Relaxed structures: In0.1875Al0.125Ga0.6875As0.625P0.375/GaAs0.4375P0.5625 on GaAs(001)

Each layer is strained to the substrate's lattice, and an alloy is one quasirandom cell.

A superlattice of the two layers (Al2As26Ga41In5P22), relaxed in r2SCAN:
96
Lattice="7.9917 0 0 0 7.9917 0 0 0 33.2143" pbc="T T T"
In 3.997 4.002 0.652
Ga 0.002 4.052 0.685
Ga 7.974 7.935 0.7
Ga 4.019 7.966 0.658
P 5.987 7.894 2.007
As 2.008 0.007 2.106
As 6.082 4.091 2.147
As 1.917 3.988 2.177
In 6.007 1.914 3.534
Ga 1.994 6.005 3.526
Ga 6.004 6.079 3.523
Ga 1.983 1.99 3.576
As 0.017 6.027 4.949
As 3.988 6.003 4.928
As 0.08 1.99 5.082
As 3.915 1.999 5.061
Al 4.019 4.047 6.405
Ga 7.983 4.048 6.412
Ga 3.92 7.949 6.402
Ga 0.082 7.961 6.419
P 5.994 4.113 7.724
As 6.002 7.901 7.698
As 2.012 4.015 7.834
P 1.995 7.971 7.807
Al 2.023 1.928 9.176
In 5.976 2.033 9.162
Ga 6.01 5.983 9.186
Ga 1.989 6.059 9.199
P 0.013 6.005 10.548
P 3.992 6.084 10.471
P 3.902 1.88 10.583
As 0.093 1.987 10.664
In 3.933 4.02 11.92
Ga 0.052 4.077 11.948
Ga 4.008 7.938 11.942
Ga 7.965 7.908 11.988
As 6.077 4.096 13.343
P 5.978 7.886 13.288
As 1.999 7.956 13.399
As 1.905 4.015 13.515
In 6.007 1.947 14.766
Ga 1.973 1.961 14.846
Ga 6 6.043 14.775
Ga 1.98 6.02 14.885
As 4.018 5.998 16.224
As 0.063 1.98 16.34
As 3.922 1.999 16.3
As 7.958 6.017 16.265
Ga 0 4.013 17.697
Ga 3.989 4.023 17.679
Ga 4.022 7.971 17.662
Ga 7.951 7.977 17.713
P 2.004 4.024 19.025
P 5.982 4.003 18.996
P 5.972 7.986 19.016
As 2.007 7.967 19.054
Ga 5.948 2.004 20.305
Ga 5.984 5.988 20.338
Ga 2.043 2.049 20.363
Ga 2 5.945 20.424
P 4.019 2.008 21.685
As 7.969 2.007 21.698
P 4.021 5.983 21.693
P 7.96 5.984 21.69
Ga 4.051 3.997 23.005
Ga 7.941 7.937 23.044
Ga 4.043 7.99 22.996
Ga 7.933 4.049 23.057
As 2.015 4.01 24.379
P 5.973 4.01 24.383
As 2.012 7.975 24.383
P 5.976 7.977 24.386
Ga 5.987 2.008 25.675
Ga 5.939 5.982 25.724
Ga 2.003 2 25.762
Ga 2.056 5.989 25.806
As 4.022 2.006 27.132
As 7.964 2.016 27.113
P 4.022 5.981 27.134
As 7.97 5.973 27.114
Ga 4.01 4.043 28.52
Ga 4.055 7.939 28.471
Ga 7.931 7.989 28.474
Ga 7.983 3.996 28.559
As 1.989 7.984 29.796
P 6.002 7.973 29.831
P 2.013 4.003 29.857
P 5.983 4.007 29.872
Ga 5.962 1.977 31.139
Ga 2.038 2.01 31.177
Ga 1.986 5.98 31.19
Ga 6.011 6.007 31.188
P 4.014 1.897 32.479
As 7.981 1.997 32.548
P 0.012 5.994 32.534
P 3.992 6.082 32.452
